Relaxed surfaces of Ca6Zn2O (P21/c)

Miller indices refer to the conventional cell with roughly a = 6.9 Å, b = 7.4 Å, c = 11.8 Å, beta = 123.5°. A slab's termination, or an adsorbate's site, needn't be the most stable one. Unless it was free, the lattice is the bulk crystal's, which may come from another functional.

A (122) slab (60 Ca, 10 O and 20 Zn atoms, net moment 0.9 μB), relaxed in r2SCAN+rVV10 with the first 33 atoms held:
90
Lattice="13.9093 0 0 -2.5941 15.1198 0 0 0 26.4486" pbc="T T F"
Ca 5.091 5.966 11.153
Ca 3.513 14.291 11.3
Ca 1.903 7.187 11.491
Zn 0.543 13.622 11.561
Ca 8.71 7.026 11.672
Ca 2.044 1.275 12.015
Zn 7.617 9.798 12.126
Ca 8.851 1.113 12.196
Ca 4.647 9.13 12.387
Ca 5.663 2.334 12.534
Ca 12.595 1.239 12.759
Ca 10.669 4.464 12.841
Zn 0.065 9.147 12.859
O 3.788 6.903 12.997
O 10.742 6.903 12.997
Zn 7.51 4.66 13.136
Ca 10.815 9.342 13.154
Ca 8.889 12.568 13.235
Ca 1.912 11.472 13.461
Ca 2.928 4.677 13.608
Ca -1.276 12.693 13.799
Zn -0.042 4.008 13.869
Ca 5.531 12.532 13.98
Ca -1.135 6.781 14.323
Zn 7.032 0.184 14.434
Ca 5.672 6.619 14.504
Ca 1.468 14.636 14.695
Ca 2.484 7.84 14.842
Ca 9.416 6.744 15.067
Ca 7.49 9.97 15.149
Zn 10.795 14.652 15.167
O 0.609 12.409 15.305
O 7.563 12.409 15.305
Ca 12.941 5.365 7.719
Ca 8.319 12.871 7.796
Ca 0.871 8.888 7.899
Ca 9.369 6.393 8.021
Zn 11.44 12.433 8.144
Ca 3.047 5.316 8.212
Zn 11.69 8.368 8.35
Ca 0.698 13.05 8.323
Zn 3.939 13.375 8.487
Ca 6.474 9.129 8.639
Ca 1.378 1.539 8.668
O 7.605 11.033 8.722
O 0.861 10.885 8.763
Ca 8.399 0.513 8.885
Ca 5.127 1.586 9.124
Zn 3.706 8.082 9.311
Ca 11.88 1.714 9.351
Ca 9.523 10.337 9.668
Zn 10.849 4.483 9.829
Ca 2.759 10.894 9.865
Ca 7.829 3.674 10.179
Ca 6.336 12.011 10.319
Ca -0.722 10.736 10.353
Ca 11.219 14.077 10.5
O 0.055 1.396 10.604
O 7.01 1.437 10.605
Zn 3.345 3.541 10.575
Zn 8.127 14.424 10.753
Ca 0.204 3.866 10.874
Ca 12.094 7.069 10.983
Zn 4.269 10.232 15.413
Ca 8.241 3.039 15.501
Ca 7.652 14.94 15.465
Ca 1.272 1.816 15.715
Ca -0.299 10.137 15.788
Zn 10.63 9.483 16.152
Ca 11.947 3.443 16.256
Ca 4.911 3.034 16.401
Ca 9.556 12.302 16.684
Zn 3.847 5.988 16.938
Ca 2.443 12.106 16.871
Ca -0.79 13.291 17.098
O -0.091 2.738 17.258
Ca 6.224 12.315 17.305
Ca 1.057 4.64 17.376
Zn 3.663 0.469 17.489
Ca 6.834 0.534 17.547
O 7.065 2.906 17.503
Zn 9.872 5.434 17.656
Ca 5.209 8.619 17.683
Ca 12.15 7.374 17.904
Ca 6.84 5.191 17.967
Ca 13.024 0.917 18.183
Zn 7.378 15.028 18.321
Ca 1.825 8.255 18.387
Ca 8.819 8.557 18.375
Ca 9.061 2.761 18.794

A (120) slab (48 Ca, 8 O and 16 Zn atoms, net moment 3.4 μB), relaxed in r2SCAN+rVV10 with the first 26 atoms held:
72
Lattice="11.8793 0 0 4.4348 13.4133 0 0 0 26.9108" pbc="T T F"
Ca 11.095 5.223 11.23
Ca 12.667 8.3 11.461
Zn 6.365 9.202 11.526
Ca 10.45 1.44 11.701
Ca 6.925 12.388 11.754
Ca 5.155 4.699 12.049
Ca 12.865 12.073 12.246
Zn 4.148 1.876 12.493
Zn 8.444 4.584 12.864
Ca 4.162 7.799 13.111
Ca 7.437 1.76 13.308
Ca 10.101 7.484 13.603
Ca 2.142 5.019 13.656
Zn 10.661 10.671 13.831
Ca 4.359 11.573 13.895
Ca 1.497 1.236 14.127
O 4.435 5.607 14.202
O 6.652 12.314 14.202
Ca 7.372 9.978 14.276
Ca 8.945 13.055 14.508
Zn 10.088 0.544 14.572
Ca 6.728 6.195 14.747
Ca 10.648 3.73 14.801
Ca 13.312 9.454 15.095
Ca 4.708 3.415 15.292
Zn 12.305 6.631 15.539
Ca 14.215 9.334 7.537
Ca 10.31 11.489 7.505
Zn 6.14 1.151 7.896
Ca 11.814 2.191 7.961
Ca 13.347 5.139 8.004
Ca 2.962 0.627 8.125
O 2.183 2.874 8.284
Ca 4.413 3.633 8.409
Zn 10.193 4.709 8.527
O 4.302 9.384 8.494
Ca 6.322 10.334 8.489
Ca 10.732 7.739 8.719
Ca 13.369 13.29 8.998
Ca 4.695 7.348 9.263
Zn 12.262 10.528 9.493
Zn 4.785 13.264 9.797
Ca 7.929 3.047 9.977
Ca 3.659 10.463 10.394
Ca 5.882 0.274 10.64
Ca 1.973 2.733 10.637
Zn 2.51 5.86 10.741
Ca 8.121 6.787 10.806
O 8.184 0.859 11.147
O 10.382 7.592 11.132
Ca 9.605 9.915 11.058
Zn 4.595 9.412 15.952
Ca 12.136 12.489 16.073
Ca 3.774 6.553 16.288
Ca 10.5 9.172 16.52
Ca 6.241 12.325 16.591
Zn 2.57 1.957 16.976
Ca 8.062 2.899 17.042
O 10.409 3.64 17.108
Zn 8.927 11.354 17.22
O 12.615 10.088 17.31
Ca 12.72 4.313 17.384
Ca 11.014 1.426 17.468
Ca 9.678 5.792 17.509
Zn 6.523 5.502 17.551
Ca 6.819 8.659 17.872
Ca 14.717 11.024 17.898
Ca 5.053 0.659 18.206
Ca 13.173 7.986 18.293
Zn 8.307 0.256 18.681
Ca 4.245 4.246 19.005
Ca 11.416 10.922 19.164

A (001) slab (48 Ca, 8 O and 16 Zn atoms, net moment 2.3 μB), relaxed in r2SCAN+rVV10 with the first 42 atoms held:
72
Lattice="6.7636 0 0 0 14.471 0 0 0 34.8623" pbc="T T F"
Ca 2.521 1.517 12.469
Ca 1.716 4.941 12.474
Ca 2.521 8.753 12.469
Ca 1.716 12.176 12.474
O 3.721 3.618 12.933
O 3.721 10.853 12.933
Ca 5.726 2.295 13.392
Ca 4.921 5.718 13.397
Ca 5.726 9.53 13.392
Ca 4.921 12.954 13.397
Ca 3.118 3.476 15.282
Ca 3.118 10.711 15.282
Zn 3.98 0.574 15.416
Zn 0.192 4.192 15.409
Zn 3.98 7.81 15.416
Zn 0.192 11.427 15.409
Ca 1.055 7.093 15.543
Ca 1.055 14.329 15.543
Ca 6.015 2.101 17.429
Ca 5.211 5.913 17.434
Ca 6.015 9.336 17.429
Ca 5.211 13.148 17.434
O 0.452 0 17.892
O 0.452 7.236 17.892
Ca 2.457 1.323 18.351
Ca 1.652 5.135 18.356
Ca 2.457 8.558 18.351
Ca 1.652 12.37 18.356
Ca 6.613 0.142 20.241
Ca 6.613 7.378 20.241
Zn 0.712 3.044 20.376
Zn 3.687 6.661 20.368
Zn 0.712 10.279 20.376
Zn 3.687 13.897 20.368
Ca 4.55 3.76 20.503
Ca 4.55 10.995 20.503
Ca 2.747 1.517 22.388
Ca 1.942 4.941 22.393
Ca 2.747 8.753 22.388
Ca 1.942 12.176 22.393
O 3.947 3.618 22.852
O 3.947 10.853 22.852
Ca 5.858 1.689 7.544
Ca 4.968 6.334 7.546
Ca 1.644 8.527 8.199
O 0.411 0.129 8.305
O 0.141 6.903 8.292
Ca 1.171 12.514 8.414
Ca 1.38 5.069 8.505
Ca 2.245 1.336 8.644
Zn 3.324 6.74 10.311
Ca 6.265 0.1 10.4
Ca 6.337 7.35 10.445
Ca 4.292 10.925 10.432
Zn 0.483 3.031 10.536
Ca 4.348 3.811 10.546
Zn 0.55 10.3 10.507
Zn 3.383 13.835 10.546
Ca 5.903 2.205 23.118
Ca 5.175 5.698 23.226
Ca 5.103 12.898 23.28
Ca 5.963 9.593 23.429
Zn 4.155 0.555 25.043
Zn 0.557 3.901 24.974
Ca 3.658 3.519 25.263
Zn 4.323 7.755 25.264
Ca 3.068 10.641 25.266
Zn 0.181 11.822 25.412
Ca 1.34 6.852 25.537
Ca 1.198 0.261 25.586
Ca 6.085 9.572 27.175
Ca 4.846 13.22 27.234

A (11-3) slab (36 Ca, 6 O and 12 Zn atoms, net moment 0.9 μB), relaxed in r2SCAN+rVV10 with the first 18 atoms held:
54
Lattice="9.9045 0 0 0.5126 14.1181 0 0 0 25.0794" pbc="T T F"
Ca 9.902 12.712 10.981
Ca 9.853 5.791 11.118
Ca 5.688 1.509 11.203
Ca 4.827 8.605 11.246
Ca 2.931 3.445 11.818
Zn 2.657 6.659 12.163
Zn 7.332 6.875 12.366
O 5.286 3.516 12.54
Ca 7.877 9.854 12.472
O 5.542 10.575 12.54
Ca 3.207 11.297 12.608
Zn 3.239 0.158 12.714
Zn 7.914 0.374 12.917
Ca 7.64 3.587 13.262
Ca 6.257 12.546 13.833
Ca 4.883 5.523 13.877
Ca 0.718 1.241 13.962
Ca 1.182 8.438 14.098
Ca 4.715 3.064 7.649
Ca 5.269 10.379 7.65
Ca 0.851 11.942 7.843
Ca 9.615 4.826 7.863
Ca 7.73 0.048 8.3
Ca 2.558 6.402 8.907
Zn 7.344 3.13 9.008
Zn 2.132 3.383 9.029
Ca 7.939 7.703 8.998
O 10.098 6.809 9.087
O 0.509 13.895 9.124
Zn 8.149 10.784 9.188
Ca 2.385 0.068 9.488
Zn 3.108 10.982 9.584
Ca 0.908 8.989 10.187
Ca 9.65 1.919 10.32
Ca 5.826 11.989 10.636
Ca 5.759 4.982 10.672
Ca 4.812 2.051 14.408
Ca 5.258 9.162 14.443
Ca 0.921 5.114 14.759
Ca 10.176 12.161 14.893
Zn 7.976 10.169 15.496
Ca 8.187 6.964 15.592
Zn 2.935 10.367 15.892
O 0.474 0.223 15.992
O 0.671 7.255 15.956
Zn 8.439 3.649 16.05
Zn 3.227 3.903 16.071
Ca 3.145 13.448 16.081
Ca 8.013 0.63 16.172
Ca 2.841 6.984 16.779
Ca 0.956 2.207 17.217
Ca 10.234 9.208 17.236
Ca 5.856 3.969 17.43
Ca 5.816 10.771 17.43

A (110) slab (36 Ca, 6 O and 12 Zn atoms, net moment 1.2 μB), relaxed in r2SCAN+rVV10 with the first 21 atoms held:
54
Lattice="9.9045 0 0 4.4644 11.0085 0 0 0 28.2953" pbc="T T F"
Ca 2.592 2.119 11.882
Zn 7.76 5.346 11.962
Ca 14.317 10.948 12.051
Ca 5.534 7.335 12.48
O 10.161 2.289 12.586
Ca 9.348 8.251 12.693
Ca 10.469 4.638 13.121
Zn 7.121 10.24 13.211
Ca 7.825 2.459 13.291
Zn 11.796 10.118 13.481
Ca 4.616 4.456 14.102
Ca 12.682 7.381 14.511
Ca 4.827 0.73 14.754
O 5.131 6.721 14.812
Ca 0.971 1.704 14.87
Ca 7.486 6.061 15.113
Ca 5.647 8.987 15.522
Zn 8.371 3.324 16.143
Ca 12.342 10.984 16.334
Zn 3.141 3.202 16.414
Ca 9.699 8.804 16.503
Ca 5.173 2.287 7.731
Zn 12.559 7.617 7.901
Ca 4.315 10.454 8.061
Ca 10.175 9.563 8.156
Ca 5.533 6.462 8.345
O 4.927 4.332 8.465
Ca 2.715 4.56 8.711
Zn 2.399 1.279 9.042
Zn 7.501 0.912 9.318
Ca 9.4 6.609 9.696
Ca 7.315 9.442 10.154
Ca 9.546 2.856 10.283
O 9.653 8.869 10.36
Ca 5.685 3.871 10.543
Ca 12.223 8.365 10.696
Ca 5.564 0.112 11.222
Zn 3.029 5.497 11.652
Ca 10.831 5.164 16.849
O 5.526 0.166 17.074
Ca 4.701 6.116 17.186
Ca 5.858 2.535 17.452
Zn 12.389 8.142 17.545
Ca 3.159 0.313 17.695
Zn 7.222 7.991 17.998
Ca 9.808 2.315 18.669
Ca 8.132 5.246 18.979
O 10.472 4.645 19.102
Ca 4.585 9.331 19.239
Ca 10.686 10.61 19.268
Ca 2.739 3.725 19.506
Ca 11.046 6.798 19.839
Zn 2.071 0.62 20.336
Ca 7.842 8.794 20.827

A (111) slab (36 Ca, 6 O and 12 Zn atoms, net moment 0.1 μB), relaxed in r2SCAN+rVV10 with the first 18 atoms held:
54
Lattice="9.9045 0 0 -0.8214 13.8851 0 0 0 25.1866" pbc="T T F"
Ca 0.15 12.626 11.04
Ca 9.348 5.64 11.076
Ca 4.616 1.594 11.195
Ca 4.413 8.4 11.333
Ca 7.056 10.519 11.872
Zn 7.121 7.359 12.205
Zn 1.892 7.156 12.422
Ca 2.777 4.233 12.52
O 5.131 3.512 12.593
O 4.721 10.454 12.593
Ca 7.486 2.79 12.667
Zn 7.55 13.752 12.765
Zn 2.32 13.55 12.982
Ca 2.385 10.389 13.315
Ca 5.028 12.508 13.853
Ca 5.647 5.43 13.992
Ca 0.915 1.383 14.11
Ca 9.291 8.283 14.147
Ca 5.36 3.184 7.643
Ca 4.267 9.952 7.576
Ca 9.456 4.707 7.878
Ca 9.187 11.671 7.885
Ca 2.53 0.16 8.304
Ca 7.488 7.557 8.787
Ca 2.199 6.447 9.063
O -0.185 6.684 9.083
Zn 6.7 10.579 9.056
Zn 1.91 10.882 9.12
O -0.451 13.714 9.108
Zn 2.85 3.467 9.321
Ca 7.068 13.865 9.426
Zn 7.621 3.114 9.609
Ca 0.475 1.966 10.266
Ca 0.248 8.815 10.354
Ca 5.505 4.914 10.673
Ca 4.161 11.826 10.703
Ca 4.758 2.11 14.514
Ca 5.281 9.083 14.484
Ca -0.711 12.094 14.833
Ca -0.117 5.058 14.921
Zn 2.642 3.909 15.577
Ca 2.373 7.044 15.761
Zn 7.413 3.557 15.866
O 0.544 0.339 16.103
Ca 8.064 0.576 16.124
O -0.012 7.194 16.078
Zn 7.531 10.027 16.067
Zn 2.742 10.33 16.131
Ca 1.954 13.352 16.4
Ca 7.733 6.863 16.882
Ca 0.807 2.317 17.309
Ca 0.255 9.237 17.302
Ca 4.903 3.839 17.544
Ca 5.175 10.957 17.611

A (12-2) slab (48 Ca, 8 O and 16 Zn atoms, net moment 1.1 μB), relaxed in r2SCAN+rVV10 with the first 28 atoms held:
72
Lattice="12.1339 0 0 -4.3417 13.2144 0 0 0 26.891" pbc="T T F"
Ca 3.298 5.805 11.305
Zn 9.972 6.567 11.287
Ca -2.812 9.678 11.267
Ca 1.127 12.256 11.543
Ca 11.034 2.093 11.556
Ca 3.255 9.146 12.081
Zn 7.801 12.545 12.248
O 3.896 0.664 12.435
O 1.725 7.272 12.435
Zn 7.784 1.998 12.622
Ca 0.196 5.397 12.789
Ca 2.323 2.287 13.327
Ca 4.551 12.451 13.313
Ca 6.263 4.865 13.603
Zn 5.613 7.977 13.582
Ca 0.152 8.738 13.564
Ca -1.516 12.131 13.802
Ca 8.863 7.038 14.095
Ca 5.426 1.09 14.294
Ca 7.194 10.431 14.332
Zn 1.734 11.193 14.315
Ca 9.365 3.668 14.57
Ca 2.796 6.719 14.584
Ca 11.493 0.558 15.108
Zn 3.905 3.957 15.275
O 7.792 5.291 15.462
O 5.621 11.898 15.462
Zn -0.454 6.625 15.649
Ca 6.309 9.02 7.536
Zn 5.443 11.946 7.744
Ca 0.285 13.025 7.704
Ca 2.713 3.084 7.994
Ca 5.593 5.413 8.089
Ca -3.292 11.148 8.117
Ca 11.416 1.258 8.29
Zn 5.805 2.472 8.391
Ca 9.432 7.818 8.495
Ca 2.773 10.391 8.464
Ca -0.786 4.484 9.108
Zn 4.124 7.899 9.347
O 7.845 9.353 9.41
Zn -0.456 10.581 9.428
Ca 8.275 0.896 9.537
O 10.037 2.612 9.537
Ca 0.707 7.768 10.237
Ca 6.187 10.93 10.348
Ca 8.345 4.074 10.399
Ca 2.336 0.294 10.58
Zn 1.564 3.391 10.654
Ca 6.786 7.547 10.809
Ca 4.949 2.432 11.139
Ca 4.136 9.965 15.756
Ca 6.131 6.815 16.244
Ca 0.6 3.934 16.373
Ca -1.837 9.413 16.381
Ca 8.321 0.065 16.61
Ca 6.773 3.514 16.803
Zn -2.703 12.465 16.77
Ca 3.248 1.691 17.186
Zn 9.953 2.551 17.231
Ca 0.651 11.629 17.185
Ca 9.312 5.825 17.391
Ca 6.637 11.476 17.653
Zn 7.783 8.726 17.776
Ca 1.077 8.34 17.949
O 1.823 3.124 18.131
O -0.461 9.922 18.088
Ca 3.148 4.914 18.249
Zn 3.479 10.717 18.494
Ca 0.353 1.654 18.852
Ca -2.085 10.73 19.286
Ca 5.203 8.36 19.366

A (11-2) slab (36 Ca, 6 O and 12 Zn atoms, net moment 1.2 μB), relaxed in r2SCAN+rVV10 with the first 20 atoms held:
54
Lattice="9.9045 0 0 -4.7731 11.1557 0 0 0 28.1869" pbc="T T F"
Ca 4.883 3.753 11.891
Ca -2.027 8.306 11.903
O 5.542 8.97 12.192
Ca 1.07 3.032 12.493
Ca 3.207 9.635 12.481
Ca 1.182 6.454 13.008
Zn 8.525 1.277 13.509
Ca -1.687 4.68 13.68
Ca 5.234 7.128 13.745
Zn 3.296 1.419 13.769
Ca -3.647 10.441 14.035
O 0.667 4.523 14.389
Ca 0.208 9.761 14.742
Ca 6.004 1.919 15.032
Zn -1.962 7.627 15.008
Ca 3.021 4.366 15.097
Zn 2.713 7.769 15.268
Ca 0.152 2.592 15.769
Ca 0.264 6.015 16.284
Ca 3.259 10.567 16.296
Ca 2.312 6.211 7.536
Ca -1.795 7.404 7.941
Ca 5.618 0.639 8.121
O 0.267 6.648 8.18
Ca 5.695 4.208 8.642
Ca 2.92 2.364 9.291
Zn -1.521 10.16 9.282
Ca -0.157 4.826 9.427
Zn 3.042 10.233 9.533
Ca 0.916 8.187 9.737
O 5.258 2.244 9.941
Ca 4.863 7.541 10.268
Zn 2.712 5.319 10.5
Ca -4.099 10.834 10.64
Ca 7.623 2.061 10.679
Zn 7.243 5.507 10.859
Ca 4.759 0.348 11.421
O 5.697 0.055 16.621
Ca 3.355 0.776 16.92
Ca 6.523 5.243 16.884
Ca -3.429 8.713 17.399
Zn 4.141 3.589 17.762
Ca 3.698 6.857 18.002
Ca 0.69 9.289 18.08
Zn -1.242 3.661 18.373
Ca 6.386 1.424 18.5
O 6.075 6.736 18.824
Zn 3.507 9.736 19.078
Ca 0.241 0.798 19.278
Ca 1.663 4.173 19.291
Ca -1.531 6.663 19.505
Zn -1.938 10.046 19.509
Ca 5.65 4.769 20.088
Ca 5.578 8.222 20.662
